Relaxed crystal structures

Al3VO6 (Pc), relaxed in r2SCAN+U:
{"group": "Pn", "cell": {"a": 8.392, "b": 4.852, "c": 5.213, "beta": 122.64}, "sites": [["V", "2a", 0.102, 0.4985, 0.056], ["Al", "2a", 0.8939, 0.4994, 0.435], ["Al", "2a", 0.8973, -0.0019, 0.9436], ["Al", "2a", 0.099, -0.002, 0.5517], ["O", "2a", -0.008, 0.8111, 0.7378], ["O", "2a", -0.0119, 0.7009, 0.2476], ["O", "2a", 0.1519, 0.3456, 0.7345], ["O", "2a", 0.8507, 0.3341, 0.7412], ["O", "2a", 0.8429, 0.1601, 0.2418], ["O", "2a", 0.1515, 0.1318, 0.2515]]}
